Relaxed surfaces of AgSn2Sb3 (Cc)

Miller indices refer to the conventional cell with roughly a = 7.9 Å, b = 13.8 Å, c = 8.0 Å, beta = 109.2°. A slab's termination, or an adsorbate's site, needn't be the most stable one. Unless it was free, the lattice is the bulk crystal's, which may come from another functional.

A (11-1) slab (4 Ag, 12 Sb and 8 Sn atoms), relaxed in r2SCAN with the first 8 atoms held:
24
Lattice="7.9543 0 0 2.6442 8.8022 0 0 0 24.7879" pbc="T T F"
Sn 9.683 6.883 11.08
Ag 8.309 2.306 11.154
Sb 5.804 3.263 11.62
Sb 6.96 7.514 11.736
Sn 4.44 1.27 13.052
Ag 5.653 5.512 13.099
Sb 1.702 2.004 13.503
Sb 3.11 6.38 13.545
Sb 3.981 1.335 7.431
Sb 5.784 5.64 7.617
Sn 8.656 6.028 7.566
Ag 6.284 0.043 7.917
Sn 4.428 3.59 9.178
Sn 5.734 8.045 9.16
Sb 0.402 0.072 9.623
Sb 1.676 4.348 9.749
Sn 1.649 4.369 15.096
Sn 0.634 0.032 15.193
Sb 5.776 0.561 15.509
Sb 6.933 5.383 15.606
Sn 5.396 3.207 16.345
Ag 6.401 7.868 16.631
Sb 2.813 3.298 17.533
Sb 1.834 0.6 17.729

A (11-1) slab (4 Ag, 12 Sb and 8 Sn atoms), relaxed in r2SCAN with the first 8 atoms held:
24
Lattice="7.9543 0 0 2.6442 8.8022 0 0 0 24.5544" pbc="T T F"
Sn 8.382 4.865 11.01
Ag 6.951 0.305 11.056
Sb 4.408 1.172 11.502
Sb 5.644 5.599 11.46
Sn 4.323 3.599 13.054
Sn 5.642 8.001 13.052
Sb 0.351 0.103 13.409
Sb 1.604 4.325 13.572
Sn 6.894 3.699 7.314
Sb 5.245 8.291 7.348
Sb 4.069 3.842 7.518
Sn 7.255 6.516 8.007
Ag 4.453 6.153 9.012
Sn 2.989 1.743 9.053
Sb 9.705 6.866 9.508
Sb 8.148 2.395 9.601
Ag 7.753 2.653 14.717
Sn 9.711 6.838 14.911
Sb 6.967 7.392 15.477
Sb 5.263 3.055 15.63
Sb 1.182 0.904 16.326
Ag 5.066 5.617 16.309
Sn 3.981 0.935 17.099
Sb 3.121 7.165 17.355

A (13-1) slab (6 Ag, 18 Sb and 12 Sn atoms), relaxed in r2SCAN with the first 12 atoms held:
36
Lattice="9.1908 0 0 2.3255 11.898 0 0 0 22.961" pbc="T T F"
Sb 4.414 4.616 10.947
Sb 6.818 8.611 10.966
Sb 2.223 8.669 11.046
Sb 6.894 0.587 11.124
Sb 2.107 0.745 11.08
Sb 9.201 4.523 11.082
Sn 6.716 3.338 11.925
Ag 2.304 3.303 11.991
Sn 4.519 7.225 12.011
Sn 9.114 7.227 12.014
Ag 2.322 11.226 11.979
Sn 6.734 11.3 11.967
Sb 1.156 5.808 6.903
Sb 3.956 1.582 6.973
Sb 3.719 9.686 6.997
Sb 8.594 1.729 7.197
Ag 3.205 4.156 7.607
Sb 8.11 9.468 8.21
Sn 1.733 0.331 8.284
Sn 10.783 8.294 8.282
Sn 6.218 0.488 8.362
Sn 8.354 4.396 8.373
Sb 5.558 5.386 8.393
Ag 5.552 8.195 8.366
Sb 2.485 3.339 14.715
Sb 2.446 11.065 14.72
Sb 6.788 3.2 14.786
Sb 4.576 7.333 14.85
Sb 9.143 7.263 14.838
Sb 6.825 11.179 14.786
Ag 9.207 9.956 15.001
Ag 6.843 5.875 15.064
Sn 9.297 1.888 15.229
Sn 2.265 5.978 15.928
Sn 4.574 1.83 16.17
Sn 4.628 9.912 16.206

A (001) slab (4 Ag, 12 Sb and 8 Sn atoms), relaxed in r2SCAN with the first 12 atoms held:
24
Lattice="7.9191 0 0 -3.9595 6.8987 0 0 0 26.7099" pbc="T T F"
Sb -0.148 1.068 10.95
Sb 3.857 3.499 11.037
Sb 0.088 5.775 11.017
Sn 2.494 1.124 11.899
Sn -1.319 3.448 11.907
Ag 2.655 5.742 12.01
Sb 2.508 5.831 14.7
Sb 2.744 1.124 14.767
Sb -1.406 3.4 14.787
Sn -2.769 5.775 15.649
Sn 1.337 3.451 15.657
Ag 5.311 1.157 15.76
Sb 4.664 0.353 6.99
Sb 4.79 4.879 7.034
Ag 7.19 0.015 7.935
Sb 0.647 2.412 8.318
Sn 3.607 2.634 8.312
Sn -0.606 5.106 8.316
Sb 5.667 0.89 18.486
Sb 1.443 3.201 18.501
Sb -2.458 5.669 18.476
Ag 0.213 5.587 18.785
Sn 4.225 3.17 18.967
Sn 0.235 0.963 19.918

A (021) slab (6 Ag, 18 Sb and 12 Sn atoms), relaxed in r2SCAN with the first 16 atoms held:
36
Lattice="7.9191 0 0 1.3523 10.1905 0 0 0 29.4757" pbc="T T F"
Sb 5.351 0.028 11.473
Ag 7.918 0.781 12.121
Sb 3.857 4.41 12.278
Sn 6.6 5.016 12.904
Sb 2.508 8.685 13.041
Sn 5.15 9.346 13.724
Sb 7.771 2.701 14.008
Sn 2.494 3.437 14.609
Sb 6.513 7.104 14.889
Sn 1.337 7.779 15.441
Sb 4.048 1.267 15.666
Ag 6.615 1.974 16.363
Sb 2.744 5.548 16.551
Ag 5.311 6.301 17.198
Sb 9.169 9.931 17.355
Sn 2.64 0.346 17.982
Sb 7.685 9.809 7.543
Sb 5.463 2.358 7.89
Sn 7.965 3.939 8.203
Sb 3.69 7.39 8.712
Sn 2.27 9.74 8.842
Sn 6.287 8.19 9.55
Sb 1.279 2.027 10.023
Sn 4.085 2.264 10.379
Sb 7.85 5.9 10.453
Ag 2.548 6.65 11.158
Sb 6.614 4.08 18.068
Sn 1.308 4.776 18.894
Sb 5.303 8.288 19.021
Sn 7.962 8.886 19.755
Sb 2.768 2.498 19.879
Sn 5.6 2.687 20.212
Ag 3.353 7.611 20.661
Sb 0.982 6.547 21.089
Ag 0.874 1.367 21.336
Sb 6.342 0.587 21.894

A (110) slab (8 Ag, 24 Sb and 16 Sn atoms), relaxed in r2SCAN with the first 18 atoms held:
48
Lattice="7.9543 0 0 -2.5957 15.6676 0 0 0 27.5517" pbc="T T F"
Sb 0.304 0.149 11.725
Sb -0.994 7.983 11.725
Sn 1.728 7.073 11.761
Sn 0.43 14.907 11.761
Sb 1.604 4.389 12.796
Sb 0.306 12.223 12.796
Sn 4.323 3.519 12.994
Sn 3.025 11.353 12.994
Sb 4.408 0.746 13.776
Sb 3.11 8.58 13.776
Ag 5.653 7.671 14.128
Ag 4.355 15.504 14.128
Sb 5.804 5.07 14.824
Sb 4.506 12.904 14.824
Ag 0.355 4.086 15.23
Ag -0.943 11.92 15.23
Sb 0.351 1.46 15.842
Sb -0.947 9.294 15.842
Sb 7.903 0.247 7.192
Ag -0.999 13.9 7.835
Sb 1.578 2.409 8.152
Ag 1.665 5.131 8.407
Sb 0.693 11.844 8.416
Ag 2.642 9.983 9.1
Ag 4.017 1.859 9.198
Sb 1.634 14.621 9.181
Sb 3.066 7.274 9.284
Sn 5.939 6.451 9.353
Sn 4.53 14.396 9.563
Sb 5.615 3.677 10.444
Sb 4.468 11.565 10.417
Sn 0.406 2.813 10.696
Sn -0.745 10.71 10.651
Sn 3.041 0.865 16.271
Sn 1.703 8.582 16.285
Sb 0.742 13.724 16.555
Sb 1.95 5.757 16.798
Sn 4.549 4.725 17.313
Sn 3.203 12.586 17.305
Sn -1.057 12.523 18.241
Sn 0.061 4.355 18.323
Sb 4.459 2.074 18.412
Sn 7.314 1.268 18.504
Sn 6.055 8.875 18.467
Sb 2.741 10.02 18.547
Sb 5.972 6.131 19.331
Sb 4.689 13.972 19.29
Sb 0.129 10.477 19.827

A (010) slab (4 Ag, 12 Sb and 8 Sn atoms), relaxed in r2SCAN:
24
Lattice="7.9191 0 0 -2.6073 7.5003 0 0 0 26.0615" pbc="T T F"
Sb -0.138 2.793 7.087
Sb 2.548 6.518 7.119
Sn 7.606 0.123 7.847
Ag 2.199 3.929 7.848
Sb 3.946 2.733 9.539
Sn -1.196 3.511 9.596
Sn 1.449 7.359 9.564
Sb -1.248 6.395 9.703
Ag -2.576 7.492 11.799
Sn 2.589 3.553 11.919
Sb 2.826 6.427 11.896
Sb -0.078 2.663 12.052
Sb -1.381 6.413 14.009
Sn 1.285 7.303 14.142
Sb 4.129 2.677 14.166
Ag -1.272 3.742 14.263
Sb 0.056 2.645 16.359
Sn 2.752 3.609 16.498
Sb 2.642 6.483 16.522
Sn -2.5 7.261 16.465
Ag 3.503 0.179 18.214
Sn 6.302 3.873 18.215
Sb 3.852 2.768 18.943
Sb -1.442 6.543 18.974

A (100) slab (6 Ag, 18 Sb and 12 Sn atoms), relaxed in r2SCAN with the first 12 atoms held:
36
Lattice="7.9406 0 0 0 13.7974 0 0 0 23.0576" pbc="T T F"
Sn 6.586 1.124 10.94
Sn 2.615 12.674 10.94
Sn 2.575 3.451 11.081
Ag 6.637 5.742 11.128
Ag 2.667 8.056 11.128
Sn 6.546 10.346 11.081
Sb 5.324 3.499 11.944
Sb 1.287 5.831 11.872
Sb 5.257 7.967 11.872
Sb 1.354 10.299 11.944
Sb 1.273 1.124 12.118
Sb 5.243 12.674 12.118
Sn 7.781 3.572 7.076
Sn 3.785 5.844 7.141
Sn 7.755 7.954 7.141
Sn 3.811 10.226 7.076
Ag 3.912 1.214 7.974
Ag 7.882 12.583 7.974
Sb 6.613 1.16 8.128
Sb 2.643 12.637 8.128
Sb 2.507 3.497 8.233
Sb 6.477 10.301 8.233
Sb 6.381 5.739 8.397
Sb 2.411 8.059 8.397
Sn 1.404 5.761 14.71
Sn 5.374 8.036 14.71
Ag 1.451 1.334 14.828
Sn 5.453 3.508 14.826
Sn 1.483 10.289 14.826
Ag 5.421 12.463 14.828
Sb 4.112 1.036 15.161
Sb 0.141 12.762 15.161
Sb 0.15 3.492 15.888
Sb 4.039 5.775 15.918
Sb 0.069 8.023 15.918
Sb 4.121 10.305 15.888
